Relaxed structures: Fm-3m ZrN(100) on Im-3m Fe(110)

5 cells of ZrN(100) on 9 of Fe(110), with [031] along [1-12]; the film is strained by +2.4% and −3.4% in the plane and +0.4% along its normal. The learned potential PET-MAD placed the film on the substrate, for up to three pairs of terminations. DFT then relaxed up to 6 Å on each side of the interface, with the rest of the substrate held and the rest of the film rigid, and the same atoms of each slab alone.

The interface (54 Fe, 30 N and 30 Zr atoms), relaxed in r2SCAN+rVV10:
114
Lattice="0 6.9932 0 -7.4174 0 0 0 0 38.4" pbc="T T F"
Fe -6.593 1.165 6.944
Fe -4.121 1.165 6.944
Fe -1.648 1.165 6.944
Fe -4.945 3.497 6.944
Fe -2.473 3.497 6.944
Fe 0 3.497 6.944
Fe -5.769 5.828 6.944
Fe -3.297 5.828 6.944
Fe -0.824 5.828 6.944
Fe -4.945 0 8.963
Fe -2.473 0 8.963
Fe 0 0 8.963
Fe -5.769 2.331 8.963
Fe -3.297 2.331 8.963
Fe -0.824 2.331 8.963
Fe -6.593 4.662 8.963
Fe -4.121 4.662 8.963
Fe -1.648 4.662 8.963
Fe -6.593 1.165 10.981
Fe -4.121 1.165 10.981
Fe -1.648 1.165 10.981
Fe -4.945 3.497 10.981
Fe -2.473 3.497 10.981
Fe 0 3.497 10.981
Fe -5.769 5.828 10.981
Fe -3.297 5.828 10.981
Fe -0.824 5.828 10.981
Fe -4.944 0.008 13.012
Fe -0.003 -0.001 12.969
Fe -5.764 2.346 12.99
Fe -3.307 2.321 12.995
Fe -0.831 2.318 12.967
Fe -6.588 4.679 12.979
Fe -4.124 4.663 13.011
Fe -1.658 4.653 12.976
Fe -2.488 6.98 12.994
Fe -0.003 3.502 14.933
Fe -1.665 1.133 14.983
Fe -6.589 1.173 14.961
Fe -2.504 3.441 14.993
Fe -5.788 5.846 15.035
Fe -0.851 5.819 14.953
Fe -4.107 1.206 15.075
Fe -4.935 3.554 15.057
Fe -3.349 5.804 15.067
Fe -1.769 4.621 16.846
Fe -5.748 2.349 16.918
Fe -0.813 2.33 16.872
Fe -0.035 6.954 16.926
Fe -4.988 0.072 17.032
Fe -6.728 4.573 16.984
Fe -2.483 6.98 17.027
Fe -3.218 2.317 17.47
Fe -4.26 4.789 17.481
Zr -0.698 1.518 19.437
Zr -2.125 4.332 19.518
Zr -6.629 5.742 19.517
Zr -3.68 0.13 19.572
Zr -5.209 2.929 19.579
N -2.954 2.244 19.677
N -4.388 5.001 19.68
N -5.893 0.816 19.763
N -7.379 3.636 19.809
N -1.456 6.455 19.76
N -3.671 0.132 21.896
N -0.711 1.532 21.89
Zr -2.923 2.231 21.927
N -5.152 2.928 21.894
N -2.191 4.33 21.876
Zr -4.409 5.025 21.933
N -6.636 5.725 21.896
Zr -5.91 0.826 21.959
Zr -7.386 3.627 21.96
Zr -1.438 6.434 21.951
Zr -3.673 0.131 24.251
N -5.898 0.83 24.251
Zr -0.706 1.529 24.251
N -2.931 2.229 24.251
Zr -5.157 2.928 24.251
N -7.382 3.627 24.251
Zr -2.19 4.327 24.251
N -4.415 5.026 24.251
Zr -6.64 5.725 24.251
N -1.448 6.425 24.251
N -3.673 0.131 26.55
Zr -5.898 0.83 26.55
N -0.706 1.529 26.55
Zr -2.931 2.229 26.55
N -5.157 2.928 26.55
Zr -7.382 3.627 26.55
N -2.19 4.327 26.55
Zr -4.415 5.026 26.55
N -6.64 5.725 26.55
Zr -1.448 6.425 26.55
Zr -3.674 0.129 28.831
Zr -0.707 1.528 28.831
Zr -5.158 2.926 28.831
Zr -2.191 4.325 28.831
Zr -6.641 5.724 28.831
N -5.899 0.829 28.863
N -2.931 2.228 28.863
N -7.382 3.627 28.863
N -4.415 5.025 28.863
N -1.448 6.424 28.863
Zr -5.899 0.831 31.021
Zr -2.932 2.229 31.021
Zr -7.382 3.628 31.021
Zr -4.415 5.027 31.021
Zr -1.448 6.425 31.021
N -3.672 0.132 31.226
N -0.705 1.531 31.226
N -5.156 2.929 31.226
N -2.189 4.328 31.226
N -6.639 5.727 31.226

The strained slab of Fm-3m ZrN(100) alone (30 N and 30 Zr atoms), relaxed in r2SCAN+rVV10:
60
Lattice="0 6.9932 0 -7.4174 0 0 0 0 25.6" pbc="T T F"
N -5.967 0.785 7.019
N -3 2.184 7.019
N -0.033 3.582 7.02
N -4.484 4.981 7.019
N -1.517 6.38 7.02
Zr -3.742 0.086 7.163
Zr -0.775 1.484 7.163
Zr -5.225 2.883 7.163
Zr -2.259 4.282 7.163
Zr -6.709 5.68 7.163
N -3.742 0.086 9.322
N -0.775 1.484 9.322
N -5.225 2.883 9.322
N -2.258 4.282 9.322
N -6.709 5.68 9.322
Zr -5.967 0.785 9.385
Zr -3 2.184 9.385
Zr -0.033 3.582 9.385
Zr -4.484 4.981 9.385
Zr -1.516 6.38 9.385
Zr -3.742 0.085 11.651
N -5.967 0.785 11.651
Zr -0.775 1.484 11.651
N -3 2.183 11.651
Zr -5.225 2.883 11.651
N -0.033 3.582 11.651
Zr -2.258 4.281 11.651
N -4.483 4.981 11.651
Zr -6.709 5.68 11.651
N -1.516 6.379 11.651
N -3.742 0.085 13.95
Zr -5.967 0.785 13.95
N -0.775 1.484 13.95
Zr -3 2.183 13.95
N -5.225 2.883 13.95
Zr -0.033 3.582 13.95
N -2.258 4.281 13.95
Zr -4.483 4.981 13.95
N -6.709 5.68 13.95
Zr -1.516 6.379 13.95
Zr -3.743 0.084 16.23
Zr -0.776 1.483 16.23
Zr -5.226 2.881 16.23
Zr -2.259 4.28 16.23
Zr -6.71 5.679 16.23
N -5.967 0.784 16.263
N -3 2.183 16.263
N -0.033 3.582 16.263
N -4.483 4.98 16.263
N -1.516 6.379 16.263
Zr -5.967 0.786 18.42
Zr -3 2.184 18.42
Zr -0.033 3.583 18.42
Zr -4.484 4.982 18.42
Zr -1.517 6.38 18.42
N -3.741 0.087 18.626
N -0.774 1.486 18.626
N -5.224 2.884 18.626
N -2.257 4.283 18.626
N -6.708 5.682 18.626
